Relaxed structures from a DFT study of interstitial H in amorphous In-Zn oxide (In:Zn = 1:3)

They can include metastable forms and reference structures, such as a clean host or a free molecule. Learned potentials proposed many of the starting structures, and made any amorphous part.

A periodic cell (HIn18O81Zn54, charge -1), relaxed in HSE06:
154
Lattice="12.4634 0 0 0 12.4634 0 0 0 12.4634" pbc="T T T"
Zn 7.559 10.813 0.016
O 10.495 3.39 0.057
O 10.396 6.978 0.2
O 3.363 3.572 0.39
Zn 7.763 7.639 0.447
Zn 7.145 4.623 0.837
Zn 10.954 5.051 0.919
O 6.199 11.839 0.939
O 0.821 1.98 0.987
Zn 4.083 5.374 0.977
In 10.698 9.163 1.043
Zn 9.03 2.754 1.239
Zn 1.54 3.968 1.213
Zn 2.581 8.198 1.244
O 3.424 0.465 1.252
O 4.749 8.726 1.25
Zn 9.942 12.101 1.265
O 0.164 8.274 1.433
O 8.93 10.355 1.395
In 4.362 10.911 1.376
Zn 0.937 11.157 1.499
Zn 4.194 2.239 1.605
O 2.569 6.34 1.705
O 6.017 2.753 1.85
Zn 6.711 0.947 1.937
O 8.784 4.555 1.947
O 2.436 10.01 1.893
O 11.483 11.024 1.949
O 8.768 1.026 2.04
O 5.753 5.617 1.955
O 7.792 7.58 2.33
O 11.332 5.708 2.745
In 5.701 7.645 2.808
Zn 0.362 1.691 2.899
In 9.277 6.239 3
O 10.189 8.322 2.967
O 1.225 3.463 3.133
Zn 5.543 4.085 3.193
O 1.107 12.316 3.164
Zn 2.938 0.46 3.328
In 12.16 7.721 3.438
In 8.522 9.507 3.424
Zn 2.906 6.484 3.625
O 6.463 9.58 3.607
O 4.06 11.333 3.598
O 3.889 2.046 3.8
O 11.105 1.104 3.879
O 6.706 0.644 4.002
Zn 0.152 4.805 3.956
In 11.683 11.485 4.011
In 8.821 0.744 4.13
O 3.881 4.901 4.058
O 3.817 8.232 4.07
In 2.575 9.906 4.065
O 0.441 9.623 4.257
Zn 5.884 11.375 4.254
O 1.156 6.51 4.405
O 9.351 11.218 4.526
Zn 2.679 3.415 4.579
O 8.744 5.571 4.943
O 6.06 6.989 4.862
O 6.163 3.734 5.013
Zn 5.449 1.848 5.052
H 1.687 1.364 5.17
Zn 5.412 8.845 5.329
O 11.607 3.997 5.439
O 11.307 7.202 5.355
Zn 10.959 2.178 5.508
Zn 7.982 3.849 5.523
Zn 5.075 5.414 5.466
O 9.004 2.174 5.639
O 8.698 8.731 5.686
Zn 10.498 5.475 5.779
Zn 7.717 7.031 5.834
O 6.215 10.697 6.033
O 12.003 11.654 6.135
Zn 0.654 6.973 6.227
Zn 0.424 9.938 6.247
Zn 0.869 0.692 6.329
O 1.968 3.967 6.284
O 2.385 10.09 6.281
In 8.223 10.585 6.635
O 5.291 1.697 6.992
Zn 0.264 3.494 7.008
In 10.323 8.166 7.006
O 4.785 8.606 7.186
O 11.846 1.734 7.273
O 4.663 5.321 7.367
Zn 2.919 8.511 7.372
O 12.354 8.538 7.388
O 7.723 3.736 7.566
O 10.238 6.15 7.575
Zn 10.738 11.939 7.643
O 8.745 12.444 7.613
Zn 8.591 1.937 7.726
O 7.378 6.8 7.736
O 1.979 6.864 7.663
Zn 5.381 10.408 7.782
O 9.992 10.049 7.896
In 5.645 3.537 7.966
Zn 5.434 6.972 7.973
O 1.781 0.413 8.068
In 2.584 4.855 8.053
Zn 2.36 11.037 8.108
Zn 8.552 5.377 8.338
In 3.796 1.104 8.381
O 7.176 10.135 8.537
O 3.634 3.103 8.671
O 0.377 4.404 8.71
O 4.179 11.546 8.709
Zn 0.797 8.06 9.041
Zn 0.214 1.209 9.076
Zn 11.372 5.607 9.082
Zn 7.379 8.313 9.239
O 2.079 9.487 9.193
Zn 7.533 11.943 9.246
O 11.371 12.205 9.502
O 8.862 2.015 9.709
O 9.193 7.97 9.727
O 5.694 7.522 9.829
O 9.666 5.028 9.921
O 6.218 0.63 9.973
In 9.819 9.863 10.011
O 5.806 3.881 10.112
O 12.255 6.961 10.149
O 2.637 4.914 10.227
Zn 9.775 0.558 10.507
Zn 0.85 4.114 10.62
O 3.613 1.255 10.709
O 0.665 2.119 10.719
Zn 6.889 2.227 10.713
Zn 3.882 3.343 10.707
Zn 4.768 12.062 10.69
Zn 6.034 5.719 10.751
O 8.653 11.395 10.81
Zn 9.259 3.514 10.961
Zn 2.845 6.519 11.093
Zn 9.371 6.58 11.051
Zn 2.305 9.985 11.077
Zn 11.965 11.509 11.307
O 11.223 9.722 11.523
In 5.166 8.519 11.647
O 4.185 10.44 11.595
O 2.052 8.103 11.742
O 7.162 9.045 11.794
O 7.593 6.031 11.881
O 4.583 6.452 11.88
O 1.313 11.503 11.965
In 2.123 1.033 12.103
O 10.792 0.408 12.168
Zn 11.805 2.068 12.227
O 7.758 3.058 12.171
In 0.096 7.13 12.159
O 0.41 5.011 12.386

A periodic cell (HIn18O81Zn54, charge -1), relaxed in r2SCAN:
154
Lattice="12.4634 0 0 0 12.4634 0 0 0 12.4634" pbc="T T T"
Zn 7.509 10.923 -0.001
O 10.39 3.42 0.115
O 10.448 6.962 0.223
O 3.3 3.611 0.325
Zn 7.624 7.804 0.426
Zn 7.16 4.796 0.827
Zn 4.266 1.987 0.865
Zn 11.018 5.046 0.896
Zn 4.092 5.304 0.857
In 10.521 9.081 0.998
O 6.13 11.824 0.983
O 0.673 1.978 1.141
O 4.91 8.811 1.129
Zn 9.944 12.112 1.248
Zn 8.939 2.775 1.3
Zn 1.59 4.019 1.288
Zn 2.97 8.031 1.273
Zn 0.718 10.416 1.294
O 0.083 8.432 1.406
O 8.871 10.382 1.43
In 4.275 10.947 1.35
O 2.393 6.124 1.483
O 3.227 0.431 1.615
O 2.455 9.904 1.811
O 5.726 2.522 1.903
O 5.688 5.575 1.932
Zn 6.666 0.88 1.989
O 8.695 1.003 1.998
O 11.511 11.115 1.975
O 8.584 4.487 2.136
O 7.763 7.591 2.293
O 11.326 5.704 2.718
In 5.696 7.614 2.817
Zn 0.312 1.735 3.034
In 9.265 6.226 2.977
O 10.154 8.301 2.984
Zn 5.501 3.985 3.088
O 1.314 3.444 3.244
Zn 2.772 6.106 3.432
O 3.678 7.836 3.352
In 12.158 7.769 3.463
In 8.504 9.514 3.487
Zn 2.984 0.381 3.66
O 6.423 9.531 3.723
O 3.992 11.15 3.682
O 10.982 1.136 3.863
Zn 0.096 4.753 3.948
O 6.67 0.601 4.018
In 2.631 9.551 3.96
In 8.794 0.759 4.105
O 3.859 4.666 4.068
O 0.445 9.727 4.122
In 11.647 11.502 4.051
O 1.098 0.366 4.24
O 1.115 6.401 4.326
Zn 5.808 11.361 4.288
O 9.285 11.229 4.561
Zn 2.684 3.256 4.727
O 6.235 3.753 4.886
O 6.007 7.002 4.937
O 8.831 5.646 4.979
O 3.689 1.543 5.145
Zn 5.701 1.871 5.168
Zn 5.08 5.34 5.422
O 11.42 7.329 5.41
Zn 10.839 2.21 5.52
Zn 8.023 3.946 5.512
O 11.565 4.013 5.462
Zn 5.761 8.9 5.525
O 8.897 2.196 5.627
O 8.669 8.763 5.728
Zn 10.613 5.605 5.825
O 2.246 8.708 5.815
Zn 7.752 7.023 5.855
O 6.246 10.819 6.099
Zn 0.75 0.538 6.185
Zn 0.919 7.189 6.152
Zn 0.687 9.987 6.234
O 11.854 11.508 6.157
O 1.951 3.682 6.438
H 2.081 11.065 6.455
In 8.268 10.68 6.671
O 5.782 1.743 7.116
Zn 0.154 3.475 7.061
In 10.421 8.28 7.052
O 11.8 1.666 7.163
O 4.658 5.271 7.345
O 4.881 8.709 7.252
In 3.725 1.256 7.417
Zn 3.036 8.413 7.544
O 12.413 8.703 7.473
O 7.778 3.865 7.562
O 10.316 6.235 7.629
O 8.735 0.061 7.689
Zn 8.406 1.978 7.716
O 7.363 6.812 7.737
Zn 10.744 11.997 7.689
O 1.984 6.768 7.829
O 1.73 0.623 7.9
Zn 5.408 6.941 7.927
Zn 5.377 10.563 7.857
O 9.941 10.116 7.973
In 5.731 3.578 8.131
In 2.583 4.752 8.097
Zn 2.313 11.17 8.11
Zn 8.626 5.462 8.366
O 4.122 11.843 8.515
O 7.159 10.207 8.602
O 3.704 2.93 8.668
O 0.307 4.276 8.804
Zn 0.263 1.318 9.048
Zn 0.814 8.072 9.05
O 2.189 9.527 9.125
Zn 11.428 5.64 9.15
Zn 7.358 8.326 9.153
Zn 7.498 12.047 9.285
O 11.387 12.357 9.507
O 8.755 2.101 9.75
O 9.162 7.959 9.711
O 5.673 7.533 9.777
O 9.691 5.081 9.973
O 6.214 0.663 10.118
In 9.63 9.892 10.068
O 5.761 3.936 10.222
O 2.641 4.841 10.239
O 12.337 6.972 10.226
Zn 9.76 0.677 10.493
Zn 4.572 12.255 10.487
Zn 3.814 3.225 10.694
Zn 0.856 4.044 10.691
O 0.683 2.044 10.821
Zn 6.84 2.249 10.838
Zn 6.016 5.779 10.775
O 8.627 11.526 10.865
Zn 9.182 3.583 10.991
Zn 2.867 6.498 11.018
Zn 2.314 9.949 11.039
Zn 9.387 6.642 11.092
Zn 11.876 11.538 11.25
O 3.718 1.32 11.41
In 5.163 8.658 11.504
O 11.096 9.776 11.546
O 4.146 10.56 11.484
O 7.207 9.167 11.667
O 2.146 8.096 11.774
O 7.585 6.154 11.896
O 4.579 6.547 11.882
O 1.215 11.348 11.954
O 10.764 0.453 12.164
In 0.235 7.093 12.249
In 1.903 0.867 12.337
Zn 11.735 2.128 12.278
O 7.67 3.177 12.251
O 0.357 4.936 12.401

A periodic cell (HIn18O81Zn54, charge -1), relaxed in HSE06:
154
Lattice="12.4634 0 0 0 12.4634 0 0 0 12.4634" pbc="T T T"
Zn 7.505 10.905 0.007
O 10.412 3.422 0.103
O 10.434 6.98 0.219
O 3.311 3.612 0.32
Zn 7.607 7.787 0.437
Zn 7.19 4.792 0.831
Zn 4.252 1.982 0.873
Zn 11.019 5.055 0.898
Zn 4.123 5.295 0.867
In 10.517 9.088 1.005
O 6.127 11.802 1.011
O 0.69 1.972 1.136
O 4.901 8.794 1.134
Zn 8.956 2.773 1.286
Zn 1.608 4.059 1.284
Zn 2.968 8.016 1.272
Zn 0.719 10.405 1.294
Zn 9.95 12.117 1.262
O 0.065 8.429 1.399
O 8.882 10.378 1.432
In 4.273 10.933 1.35
O 2.436 6.106 1.504
O 3.227 0.412 1.609
O 2.459 9.89 1.812
O 5.713 2.503 1.917
O 5.713 5.57 1.944
Zn 6.672 0.871 2.004
O 8.703 1.011 2.019
O 11.518 11.123 1.987
O 8.634 4.502 2.112
O 7.764 7.583 2.304
O 11.316 5.721 2.721
In 5.703 7.612 2.824
Zn 0.325 1.745 3.03
In 9.264 6.234 2.984
O 10.147 8.308 2.982
Zn 5.503 3.977 3.091
O 1.308 3.46 3.241
O 3.701 7.844 3.374
Zn 2.787 6.118 3.45
In 12.148 7.776 3.453
In 8.511 9.521 3.488
Zn 2.99 0.367 3.671
O 6.442 9.524 3.715
O 3.991 11.137 3.683
O 10.986 1.133 3.867
In 2.632 9.544 3.947
O 6.681 0.593 4.034
Zn 0.096 4.773 3.95
In 11.666 11.517 4.047
In 8.8 0.75 4.116
O 3.867 4.667 4.076
O 0.449 9.73 4.103
O 1.101 0.37 4.237
O 1.113 6.429 4.306
Zn 5.819 11.347 4.275
O 9.278 11.228 4.557
Zn 2.682 3.27 4.737
O 6.236 3.744 4.89
O 6.016 7.004 4.941
O 8.822 5.642 4.971
O 3.684 1.546 5.162
Zn 5.701 1.863 5.181
Zn 5.091 5.338 5.425
O 11.418 7.331 5.391
Zn 10.845 2.221 5.515
Zn 8.02 3.934 5.519
O 11.558 4.029 5.462
Zn 5.751 8.894 5.518
O 8.903 2.186 5.627
O 8.679 8.769 5.731
Zn 10.601 5.617 5.819
O 2.25 8.729 5.8
Zn 7.76 7.026 5.859
Zn 0.929 7.203 6.134
O 6.251 10.801 6.087
O 11.847 11.512 6.145
Zn 0.752 0.53 6.192
Zn 0.683 9.991 6.208
O 1.941 3.744 6.433
H 2.076 11.084 6.458
In 8.257 10.664 6.683
In 10.431 8.288 7.015
O 5.777 1.752 7.131
Zn 0.154 3.495 7.06
O 11.82 1.683 7.151
O 4.863 8.707 7.246
In 3.732 1.259 7.425
O 4.663 5.277 7.35
O 12.41 8.705 7.442
Zn 3.017 8.436 7.538
O 7.769 3.861 7.565
O 10.299 6.263 7.616
O 8.733 0.039 7.686
Zn 8.405 1.965 7.719
O 7.361 6.824 7.741
Zn 10.737 11.971 7.688
O 1.987 6.777 7.821
Zn 5.366 10.558 7.836
O 1.745 0.64 7.902
Zn 5.413 6.953 7.926
O 9.937 10.091 7.977
In 5.724 3.589 8.123
In 2.586 4.768 8.095
Zn 2.311 11.191 8.128
Zn 8.621 5.467 8.356
O 4.129 11.853 8.509
O 3.702 2.942 8.646
O 7.143 10.203 8.586
O 0.287 4.292 8.806
Zn 0.259 1.317 9.043
Zn 0.807 8.077 9.023
Zn 11.407 5.653 9.138
O 2.171 9.542 9.128
Zn 7.346 8.336 9.17
Zn 7.503 12.015 9.3
O 11.394 12.343 9.501
O 8.763 2.085 9.75
O 5.658 7.535 9.785
O 9.132 7.971 9.754
O 9.676 5.08 9.966
In 9.675 9.872 10.068
O 6.238 0.625 10.168
O 5.763 3.927 10.207
O 2.632 4.834 10.226
O 12.297 7.009 10.201
Zn 9.759 0.645 10.485
Zn 4.573 12.25 10.493
Zn 3.807 3.218 10.681
Zn 0.847 4.046 10.686
O 0.68 2.044 10.82
Zn 6.853 2.251 10.818
Zn 6.005 5.778 10.773
O 8.648 11.483 10.857
Zn 9.199 3.569 10.985
Zn 2.309 9.934 11.049
Zn 2.85 6.469 11.057
Zn 9.366 6.627 11.096
Zn 11.878 11.545 11.262
O 3.702 1.314 11.404
In 5.155 8.645 11.515
O 4.142 10.537 11.489
O 11.112 9.774 11.558
O 7.173 9.156 11.694
O 2.112 8.077 11.777
O 7.569 6.148 11.898
O 4.572 6.545 11.883
O 1.218 11.356 11.96
O 10.756 0.453 12.165
O 7.682 3.168 12.248
In 0.18 7.131 12.21
In 1.906 0.864 12.339
Zn 11.746 2.114 12.287
O 0.362 4.984 12.393

A periodic cell (HIn18O81Zn54, charge -1), relaxed in r2SCAN:
154
Lattice="12.4634 0 0 0 12.4634 0 0 0 12.4634" pbc="T T T"
Zn 7.503 10.914 0.038
O 10.478 3.371 0.139
O 10.439 6.967 0.168
Zn 7.722 7.769 0.432
O 3.344 3.766 0.452
Zn 4.264 2.016 0.843
Zn 7.246 4.861 0.763
Zn 10.967 5.06 0.915
O 0.801 1.812 1.018
Zn 4.009 5.508 0.988
In 10.512 9.104 1.005
O 6.159 11.854 0.975
Zn 1.515 3.759 1.162
Zn 2.845 8.261 1.174
O 4.863 8.751 1.246
O 3.21 0.395 1.303
Zn 9.001 2.782 1.317
Zn 0.733 10.46 1.313
In 4.289 10.964 1.281
Zn 9.954 12.102 1.295
O 0.069 8.455 1.399
O 8.861 10.406 1.468
O 2.559 6.499 1.787
O 8.786 4.606 1.947
O 5.774 5.634 1.858
Zn 6.742 0.868 1.99
O 2.438 9.983 1.984
O 11.492 11.051 2.028
O 8.767 1.046 2.06
O 5.63 2.426 2.087
O 7.808 7.59 2.294
O 11.371 5.757 2.727
In 5.718 7.642 2.834
Zn 0.356 1.581 2.917
Zn 5.491 4.106 3.003
In 9.295 6.265 3.045
O 10.189 8.32 3.004
O 1.192 3.411 3.116
Zn 2.976 0.514 3.274
In 12.187 7.747 3.476
In 8.532 9.511 3.511
O 4.107 11.377 3.564
Zn 2.931 6.575 3.695
O 6.479 9.514 3.708
O 11.08 1.084 3.913
Zn 0.142 4.797 3.91
O 1.155 0.114 4.046
O 6.811 0.529 4.012
O 3.913 4.929 4.021
O 3.861 8.27 4.146
In 2.627 9.981 4.148
In 11.666 11.419 4.082
In 8.896 0.756 4.175
O 0.477 9.597 4.304
Zn 5.871 11.318 4.295
Zn 2.657 3.534 4.417
O 3.637 1.837 4.527
O 1.166 6.45 4.454
Zn 5.579 1.886 4.639
O 9.377 11.2 4.604
O 6.269 3.717 4.78
O 6.081 6.896 4.864
O 8.81 5.538 4.975
O 11.315 7.227 5.415
Zn 5.468 8.788 5.382
Zn 8.002 3.829 5.543
O 11.719 3.972 5.477
Zn 5.174 5.26 5.467
Zn 11.044 2.136 5.574
O 9.09 2.2 5.704
Zn 10.58 5.457 5.801
Zn 7.746 6.99 5.831
O 8.703 8.693 5.77
Zn 0.979 0.345 6.112
O 6.269 10.711 6.083
O 11.95 11.52 6.21
O 2.156 3.587 6.343
Zn 0.653 6.968 6.283
Zn 0.449 9.844 6.338
O 2.391 10.14 6.337
In 3.133 1.561 6.746
O 5.398 1.639 6.663
In 8.271 10.623 6.663
H 5.556 0.774 7.082
Zn 0.323 3.406 7.051
O 12.117 1.573 7.214
In 10.292 8.137 7.192
O 4.861 8.558 7.223
O 4.726 5.083 7.373
Zn 2.965 8.557 7.402
O 12.355 8.469 7.503
O 7.67 3.694 7.575
O 10.245 6.055 7.603
O 2.088 6.802 7.61
O 8.717 0.042 7.667
O 7.334 6.682 7.708
Zn 10.741 11.942 7.71
Zn 8.625 1.97 7.792
Zn 5.394 10.392 7.824
Zn 5.362 6.813 7.935
O 9.958 10.098 7.949
In 2.669 4.76 8.041
In 5.679 3.232 8.198
Zn 2.495 11.259 8.2
O 4.335 11.888 8.217
Zn 8.552 5.301 8.366
O 3.641 2.685 8.555
O 7.212 10.187 8.649
O 0.457 4.414 8.667
Zn 7.325 8.22 9.031
Zn 0.382 1.083 9.132
Zn 11.417 5.585 9.099
Zn 0.898 8.037 9.102
O 2.206 9.467 9.093
Zn 7.292 12.159 9.212
O 6.179 1.265 9.419
O 9.188 7.964 9.528
O 11.313 12.307 9.524
O 2.014 0.099 9.621
Zn 4.118 0.781 9.597
O 8.901 2.148 9.771
O 5.662 7.539 9.757
O 9.694 5.06 9.965
In 9.322 9.958 10.024
O 5.71 4.004 10.213
O 2.688 4.909 10.169
O 12.36 6.891 10.183
Zn 9.746 0.641 10.53
Zn 0.858 4.131 10.625
Zn 6.011 5.823 10.747
O 0.6 2.195 10.771
Zn 6.892 2.365 10.778
O 8.379 11.668 10.809
Zn 3.865 3.511 10.896
Zn 9.294 3.573 11.05
Zn 2.865 6.579 10.977
Zn 9.422 6.7 10.982
Zn 2.323 10.036 10.953
Zn 11.822 11.41 11.213
O 3.852 1.604 11.352
O 10.812 9.779 11.496
In 5.202 8.636 11.558
O 4.091 10.38 11.632
O 2.043 8.105 11.74
O 7.271 9.146 11.689
O 7.622 6.183 11.804
In 1.968 0.752 11.894
O 4.555 6.564 11.87
O 1.112 11.233 11.998
O 10.75 0.377 12.18
In 0.181 7.104 12.231
Zn 11.774 2.025 12.27
O 7.685 3.149 12.276
O 0.422 4.971 12.423

A periodic cell (HIn18O81Zn54, charge -1), relaxed in HSE06:
154
Lattice="12.4634 0 0 0 12.4634 0 0 0 12.4634" pbc="T T T"
Zn 7.497 10.89 0.041
O 10.491 3.377 0.135
O 10.444 6.975 0.167
Zn 7.7 7.753 0.448
O 3.349 3.771 0.451
Zn 7.262 4.849 0.782
Zn 4.252 2.015 0.851
Zn 10.969 5.069 0.916
O 0.817 1.826 1.012
Zn 4.028 5.507 1.001
In 10.52 9.102 1.004
O 6.157 11.835 0.989
Zn 1.522 3.78 1.16
Zn 2.852 8.251 1.169
O 3.216 0.385 1.307
Zn 9.011 2.778 1.304
O 4.866 8.733 1.261
Zn 0.74 10.456 1.315
In 4.286 10.956 1.28
Zn 9.959 12.1 1.299
O 0.062 8.449 1.392
O 8.878 10.392 1.457
O 2.57 6.491 1.784
O 5.783 5.627 1.88
Zn 6.739 0.86 1.998
O 8.803 4.6 1.96
O 2.445 9.972 1.985
O 11.499 11.056 2.034
O 8.769 1.046 2.069
O 5.641 2.428 2.067
O 7.815 7.571 2.308
O 11.36 5.767 2.733
In 5.733 7.64 2.845
Zn 0.356 1.603 2.91
Zn 5.489 4.089 3.015
In 9.295 6.26 3.049
O 10.186 8.321 2.994
O 1.187 3.43 3.119
Zn 2.984 0.49 3.29
In 12.178 7.758 3.466
In 8.546 9.515 3.502
O 4.105 11.351 3.566
Zn 2.929 6.561 3.686
O 6.505 9.504 3.692
O 11.072 1.089 3.911
Zn 0.132 4.81 3.913
O 1.144 0.139 4.032
O 6.812 0.524 4.019
O 3.91 4.92 4.03
O 3.872 8.255 4.138
In 2.64 9.95 4.137
In 11.677 11.439 4.071
In 8.894 0.745 4.172
O 0.484 9.605 4.278
Zn 5.883 11.3 4.275
Zn 2.658 3.521 4.42
O 1.158 6.472 4.435
O 3.642 1.831 4.533
O 9.377 11.2 4.586
Zn 5.585 1.873 4.674
O 6.262 3.708 4.793
O 6.084 6.899 4.873
O 8.806 5.539 4.974
O 11.316 7.228 5.394
Zn 5.464 8.779 5.383
Zn 7.996 3.824 5.545
O 11.711 3.986 5.487
Zn 5.172 5.26 5.468
Zn 11.028 2.153 5.566
O 9.076 2.19 5.69
Zn 10.57 5.47 5.805
Zn 7.748 6.996 5.839
O 8.711 8.701 5.763
Zn 0.967 0.368 6.096
O 6.274 10.675 6.061
O 11.947 11.527 6.191
Zn 0.665 6.976 6.263
Zn 0.469 9.869 6.308
O 2.404 10.13 6.311
O 2.153 3.599 6.356
O 5.382 1.64 6.69
In 8.258 10.61 6.672
In 3.123 1.58 6.754
H 5.51 0.783 7.129
Zn 0.319 3.409 7.057
In 10.313 8.156 7.13
O 12.101 1.584 7.209
O 4.845 8.55 7.225
O 4.721 5.09 7.38
Zn 2.955 8.565 7.411
O 12.362 8.484 7.458
O 7.663 3.692 7.582
O 10.24 6.102 7.598
O 2.081 6.803 7.606
O 8.719 0.026 7.653
O 7.336 6.702 7.719
Zn 10.736 11.934 7.698
Zn 8.607 1.958 7.799
Zn 5.389 10.383 7.801
Zn 5.373 6.821 7.942
O 9.955 10.078 7.941
In 2.666 4.773 8.039
In 5.671 3.245 8.2
Zn 2.516 11.271 8.216
O 4.353 11.886 8.227
Zn 8.552 5.318 8.358
O 3.647 2.694 8.552
O 7.201 10.192 8.629
O 0.443 4.429 8.666
Zn 0.379 1.072 9.137
Zn 11.408 5.612 9.093
Zn 0.869 8.062 9.078
Zn 7.317 8.24 9.065
O 2.187 9.483 9.092
Zn 7.291 12.139 9.219
O 6.193 1.261 9.416
O 11.313 12.283 9.518
O 2.018 0.105 9.632
Zn 4.124 0.794 9.594
O 9.159 7.983 9.584
O 8.912 2.136 9.774
O 5.652 7.538 9.771
O 9.691 5.064 9.957
In 9.382 9.958 10.015
O 5.713 4.006 10.207
O 2.682 4.903 10.157
O 12.344 6.923 10.175
Zn 9.745 0.616 10.523
Zn 0.856 4.125 10.614
O 0.598 2.191 10.771
Zn 6.907 2.378 10.763
Zn 6.012 5.827 10.757
O 8.395 11.628 10.797
Zn 3.868 3.512 10.895
Zn 9.311 3.57 11.042
Zn 2.861 6.559 10.995
Zn 9.408 6.69 10.995
Zn 2.318 10.028 10.961
Zn 11.829 11.424 11.231
O 3.843 1.605 11.355
O 10.835 9.784 11.506
In 5.188 8.619 11.577
O 2.03 8.09 11.738
O 7.227 9.128 11.72
O 4.082 10.349 11.653
O 7.617 6.17 11.822
In 1.974 0.759 11.895
O 4.551 6.559 11.875
O 1.122 11.25 12.006
O 10.747 0.385 12.18
In 0.166 7.115 12.214
Zn 11.782 2.025 12.276
O 7.701 3.149 12.268
O 0.423 4.993 12.412

A periodic cell (In18O81Zn54), relaxed in r2SCAN:
153
Lattice="12.4634 0 0 0 12.4634 0 0 0 12.4634" pbc="T T T"
O 0.435 4.92 0.011
O 10.463 3.348 0.082
Zn 7.503 10.884 0.057
O 10.466 6.938 0.198
Zn 7.71 7.745 0.444
O 3.344 3.753 0.467
Zn 4.284 2.014 0.846
Zn 7.252 4.823 0.792
Zn 10.948 5.01 0.927
Zn 4.016 5.489 0.996
In 10.545 9.054 1.02
O 6.19 11.833 1.027
O 0.774 1.794 1.058
Zn 1.54 3.731 1.219
Zn 2.85 8.227 1.235
Zn 9.021 2.755 1.294
O 4.858 8.733 1.257
Zn 0.749 10.432 1.319
In 4.307 10.944 1.297
Zn 9.963 12.068 1.268
O 3.232 0.395 1.372
O 0.102 8.421 1.432
O 8.901 10.363 1.447
O 2.575 6.461 1.84
O 8.85 4.595 1.922
O 5.778 5.624 1.874
Zn 6.772 0.885 2.001
O 2.447 9.971 1.998
O 11.523 11.056 2.025
O 8.828 1.03 2.074
O 5.646 2.423 2.071
O 7.837 7.56 2.305
O 11.413 5.704 2.753
In 5.734 7.623 2.835
Zn 0.402 1.5 2.932
Zn 5.492 4.08 2.999
In 9.33 6.243 3.049
O 10.226 8.301 3.027
O 1.278 3.317 3.197
Zn 3.119 0.508 3.329
In 12.229 7.696 3.484
In 8.534 9.468 3.497
O 4.139 11.319 3.57
Zn 2.971 6.518 3.746
O 6.488 9.5 3.657
Zn 0.224 4.753 3.898
O 6.86 0.553 4.012
O 11.192 1.022 4.011
O 1.291 0.07 4.101
O 3.923 4.85 4.085
In 11.56 11.271 4.086
In 8.94 0.741 4.18
O 3.837 8.253 4.175
In 2.621 9.978 4.164
Zn 5.936 11.331 4.202
O 0.477 9.574 4.318
Zn 2.744 3.4 4.508
O 1.194 6.403 4.491
O 9.383 11.174 4.549
O 3.781 1.697 4.709
O 6.397 3.814 4.706
Zn 5.816 1.949 4.844
O 6.087 6.919 4.88
O 8.878 5.573 5.001
O 11.357 7.246 5.432
Zn 5.453 8.806 5.365
Zn 11.035 2.236 5.548
O 11.807 3.989 5.534
Zn 5.235 5.251 5.478
Zn 8.064 3.875 5.598
O 9.121 2.197 5.697
Zn 0.694 0.457 5.841
Zn 10.637 5.474 5.83
Zn 7.761 7.01 5.83
O 8.72 8.718 5.762
O 6.262 10.697 5.988
O 11.863 11.459 6.212
Zn 0.662 6.951 6.311
O 2.298 3.334 6.437
Zn 0.433 9.827 6.351
O 2.351 10.16 6.383
In 8.207 10.599 6.707
O 5.746 1.916 6.779
In 3.697 1.56 6.856
Zn 0.433 3.394 7.064
O 12.393 1.516 7.195
In 10.306 8.145 7.174
O 4.821 8.657 7.217
O 4.747 5.152 7.391
Zn 2.944 8.515 7.4
O 7.815 3.777 7.607
O 10.311 6.087 7.633
O 2.087 6.753 7.619
O 12.361 8.477 7.553
Zn 5.272 10.614 7.641
O 8.727 0.007 7.663
O 7.348 6.76 7.713
Zn 10.692 11.856 7.746
Zn 8.499 1.922 7.775
Zn 5.369 6.913 7.913
O 4.061 12.123 7.85
O 9.883 10.04 8.02
In 2.72 4.713 8.071
In 5.79 3.383 8.234
Zn 2.413 11.146 8.279
Zn 8.595 5.41 8.395
O 7.007 10.238 8.592
O 3.728 2.706 8.681
O 0.49 4.364 8.691
Zn 11.447 5.541 9.132
Zn 0.899 7.987 9.133
Zn 7.279 8.317 9.062
Zn 0.422 1.065 9.177
O 2.235 9.394 9.151
Zn 7.278 12.081 9.286
O 11.338 12.307 9.509
O 2.052 0.066 9.593
Zn 4.091 0.773 9.631
O 6.079 1.038 9.646
O 9.115 7.92 9.608
O 8.793 2.069 9.782
O 5.647 7.53 9.771
O 9.72 5.035 9.984
In 9.414 9.869 10.124
O 2.705 4.897 10.191
O 12.411 6.819 10.226
O 5.757 3.981 10.26
Zn 9.737 0.611 10.516
Zn 0.893 4.108 10.668
O 0.639 2.161 10.808
Zn 6.023 5.824 10.761
O 8.444 11.571 10.825
Zn 6.831 2.24 10.865
Zn 3.881 3.477 10.888
Zn 9.228 3.53 11.01
Zn 2.883 6.569 10.99
Zn 9.416 6.641 11.037
Zn 2.326 9.977 11.024
Zn 11.851 11.416 11.214
O 3.808 1.581 11.407
O 10.946 9.726 11.523
In 5.187 8.621 11.571
O 4.104 10.388 11.638
O 7.254 9.125 11.708
O 7.624 6.147 11.84
O 2.059 8.076 11.791
O 4.567 6.546 11.89
In 1.968 0.747 11.989
O 1.138 11.238 12.012
O 10.761 0.356 12.16
Zn 11.769 2.015 12.272
O 7.67 3.109 12.299
In 0.207 7.049 12.277
